Relaxed surfaces of Ba2Zn2As2O (P-4m2)

Miller indices refer to the conventional cell with roughly a = 4.2 Å, c = 9.4 Å. A slab's termination, or an adsorbate's site, needn't be the most stable one. Unless it was free, the lattice is the bulk crystal's, which may come from another functional.

A (102) slab (8 As, 8 Ba, 4 O and 8 Zn atoms), relaxed in r2SCAN+rVV10 with the first 14 atoms held:
28
Lattice="4.1106 0 0 0 12.6449 0 0 0 26.7313" pbc="T T F"
Zn 0 0.977 11.023
O 0 7.3 11.023
Ba 0 4.784 11.576
As 0 11.139 11.604
As 2.055 2.124 12.004
Ba 2.055 8.479 12.032
Zn 2.055 12.286 12.585
O 0 4.627 14.146
Zn 0 10.95 14.146
Ba 0 2.112 14.699
As 0 8.467 14.727
As 2.055 12.096 15.128
Ba 2.055 5.807 15.156
Zn 2.055 9.614 15.708
Zn 0 3.583 8.225
O 0 9.68 8.286
As 0 1.152 8.45
Ba 0 7.33 8.533
Ba 2.055 11.064 8.625
As 2.055 4.769 8.736
Zn 2.055 2.206 9.408
Zn 0 8.308 17.281
O 0 1.826 17.636
Ba 0 11.932 17.617
As 0 5.731 18.052
As 2.055 9.408 18.306
Ba 2.055 3.057 18.389
Zn 2.055 6.95 18.533

A (112) slab (10 As, 10 Ba, 5 O and 10 Zn atoms), relaxed in r2SCAN+rVV10:
35
Lattice="5.8132 0 0 0 11.2294 0 0 0 26.6717" pbc="T T F"
As 1.396 4.553 7.759
Ba 4.607 10.345 8.02
Zn 0.156 2.706 8.546
Zn 2.771 2.767 8.546
As 1.569 0.562 8.713
Ba 4.255 6.056 8.681
O 5.363 8.268 8.694
Ba 1.488 8.679 10.313
As 4.383 3.048 10.393
Zn 0.091 1.041 10.868
Zn 2.908 1.039 10.879
O 2.911 6.634 10.868
Ba 1.446 4.636 11.326
As 4.406 10.29 11.302
Ba 4.366 7.292 12.84
As 1.485 1.628 12.916
O 5.753 5.211 13.336
Zn 0.019 10.825 13.336
Zn 2.953 10.825 13.336
Ba 4.366 3.129 13.832
As 1.485 8.793 13.756
Ba 1.446 5.785 15.346
As 4.406 0.131 15.37
O 2.911 3.787 15.804
Zn 0.091 9.38 15.804
Zn 2.908 9.382 15.792
As 4.383 7.373 16.278
Ba 1.488 1.743 16.359
O 5.363 2.153 17.978
Ba 4.255 4.365 17.99
As 1.569 9.86 17.959
Zn 0.156 7.716 18.126
Zn 2.771 7.655 18.126
Ba 4.607 0.076 18.652
As 1.396 5.868 18.913

A (111) slab (16 As, 16 Ba, 8 O and 16 Zn atoms), relaxed in r2SCAN+rVV10 with the first 22 atoms held:
56
Lattice="10.45 0 0 -3.2339 11.1677 0 0 0 26.9284" pbc="T T F"
Ba 6.597 3.423 11.624
Ba 4.981 9.007 11.624
Zn 3.608 1.045 12.073
Zn 2.8 3.837 12.073
Zn 1.991 6.629 12.073
Zn 1.183 9.421 12.073
Ba -0.19 1.458 12.523
Ba -1.807 7.042 12.523
As 0.604 4.714 13.027
As -1.013 10.298 13.027
O 7.216 5.116 13.464
O 5.599 10.699 13.464
As 4.187 2.725 13.901
As 2.57 8.309 13.901
Ba 6.597 0.397 14.406
Ba 4.981 5.981 14.406
Zn 2.8 0.811 14.855
Zn 1.991 3.603 14.855
Zn 1.183 6.395 14.855
Zn 0.374 9.186 14.855
Ba 8.643 4.016 15.305
Ba 7.026 9.6 15.305
As 3.971 8.783 8.086
As 5.756 3.277 8.18
Ba 6.193 6.569 8.741
Ba 8.205 0.94 9.048
Zn 4.634 1.518 9.367
Zn 3.833 3.976 9.384
Zn 2.888 7.087 9.378
Zn 2.179 9.591 9.405
Ba 0.024 4.369 9.847
Ba -2.009 9.909 9.867
As 2.299 2.11 10.096
As 0.615 7.722 10.156
O 6.431 10.944 10.513
O 7.23 7.768 10.573
O 8.858 2.874 10.679
As 5.76 0.166 11.109
As 4.118 5.74 11.08
As 0.67 1.72 15.844
As -0.98 7.288 15.82
O 5.418 7.93 16.253
O 7.401 1.762 16.356
O 6.378 4.874 16.418
As 2.538 5.247 16.794
As 0.942 10.806 16.806
Ba 5.237 2.923 17.064
Ba 3.252 8.343 17.079
Zn 1.885 0.406 17.536
Zn 0.213 5.975 17.531
Zn -0.719 9.057 17.538
Zn 0.97 3.489 17.572
Ba 6.999 6.645 17.879
Ba 8.917 1.288 18.185
As -2.595 9.94 18.734
As -0.863 4.343 18.857
